Relaxed structures: Fm-3m NaCl(110) on P63/mmc MoTe2(0001)

5 cells of NaCl(110) on 10 of MoTe2(0001), with [1-1-1] along [5-4-10]; the film is strained by +4.7% and −4.6% in the plane and +0.5% along its normal. The learned potential PET-MAD placed the film on the substrate, for up to three pairs of terminations. DFT then relaxed up to 6 Å on each side of the interface, with the rest of the substrate held and the rest of the film rigid, and the same atoms of each slab alone.

The strained slab of Fm-3m NaCl(110) alone (50 Cl and 50 Na atoms), relaxed in r2SCAN+rVV10:
100
Lattice="-1.7729 9.2123 0 -10.6375 -6.1415 0 0 0 32" pbc="T T F"
Cl -11.039 -3.123 7.042
Cl -4.302 -1.281 7.042
Cl -7.139 1.176 7.042
Cl -9.975 3.633 7.042
Cl -3.238 5.475 7.042
Na -6.254 -3.428 7.219
Na -9.091 -0.971 7.219
Na -2.354 0.871 7.219
Na -11.928 1.485 7.219
Na -5.191 3.328 7.219
Na -9.621 -4.35 8.992
Na -5.721 -0.051 8.992
Na -8.557 2.405 8.992
Na -1.82 4.248 8.992
Na -4.657 6.705 8.992
Cl -7.672 -2.199 9.073
Cl -0.935 -0.357 9.073
Cl -10.509 0.257 9.073
Cl -3.772 2.1 9.073
Cl -6.608 4.556 9.073
Cl -11.038 -3.123 11.032
Cl -4.301 -1.28 11.032
Cl -7.138 1.177 11.032
Cl -9.974 3.633 11.032
Cl -3.237 5.476 11.032
Na -6.254 -3.428 11.075
Na -9.09 -0.972 11.075
Na -2.353 0.871 11.075
Na -11.927 1.485 11.075
Na -5.19 3.327 11.075
Na -9.62 -4.351 13.04
Cl -7.67 -2.201 13.04
Cl -0.933 -0.359 13.04
Na -5.72 -0.051 13.04
Cl -10.507 0.256 13.04
Cl -3.769 2.098 13.04
Na -8.556 2.405 13.04
Na -1.819 4.248 13.04
Cl -6.606 4.555 13.04
Na -4.656 6.704 13.04
Na -6.252 -3.429 15.013
Cl -11.038 -3.122 15.013
Cl -4.301 -1.28 15.013
Na -9.088 -0.973 15.013
Na -2.351 0.87 15.013
Cl -7.138 1.177 15.013
Na -11.925 1.484 15.013
Na -5.188 3.326 15.013
Cl -9.975 3.633 15.013
Cl -3.238 5.476 15.013
Na -9.62 -4.351 16.986
Cl -7.67 -2.201 16.986
Cl -0.933 -0.359 16.986
Na -5.72 -0.051 16.986
Cl -10.507 0.256 16.986
Cl -3.769 2.098 16.986
Na -8.556 2.405 16.986
Na -1.819 4.248 16.986
Cl -6.606 4.555 16.986
Na -4.656 6.704 16.986
Na -6.252 -3.429 18.959
Cl -11.038 -3.122 18.959
Cl -4.301 -1.28 18.959
Na -9.088 -0.973 18.959
Na -2.351 0.87 18.959
Cl -7.138 1.177 18.959
Na -11.925 1.484 18.959
Na -5.188 3.326 18.959
Cl -9.975 3.633 18.959
Cl -3.238 5.476 18.959
Na -9.625 -4.351 20.921
Na -5.724 -0.052 20.921
Na -8.561 2.405 20.921
Na -1.824 4.247 20.921
Na -4.661 6.704 20.921
Cl -7.668 -2.2 20.969
Cl -0.931 -0.358 20.969
Cl -10.505 0.256 20.969
Cl -3.768 2.099 20.969
Cl -6.604 4.555 20.969
Cl -11.04 -3.12 22.926
Cl -4.303 -1.277 22.926
Cl -7.139 1.179 22.926
Cl -9.976 3.636 22.926
Cl -3.239 5.478 22.926
Na -6.245 -3.423 23.008
Na -9.082 -0.966 23.008
Na -2.345 0.876 23.008
Na -11.919 1.49 23.008
Na -5.182 3.333 23.008
Na -9.619 -4.344 24.779
Na -5.718 -0.045 24.779
Na -8.555 2.412 24.779
Na -1.818 4.254 24.779
Na -4.655 6.711 24.779
Cl -7.668 -2.2 24.958
Cl -0.931 -0.358 24.958
Cl -10.505 0.256 24.958
Cl -3.768 2.099 24.958
Cl -6.605 4.555 24.958
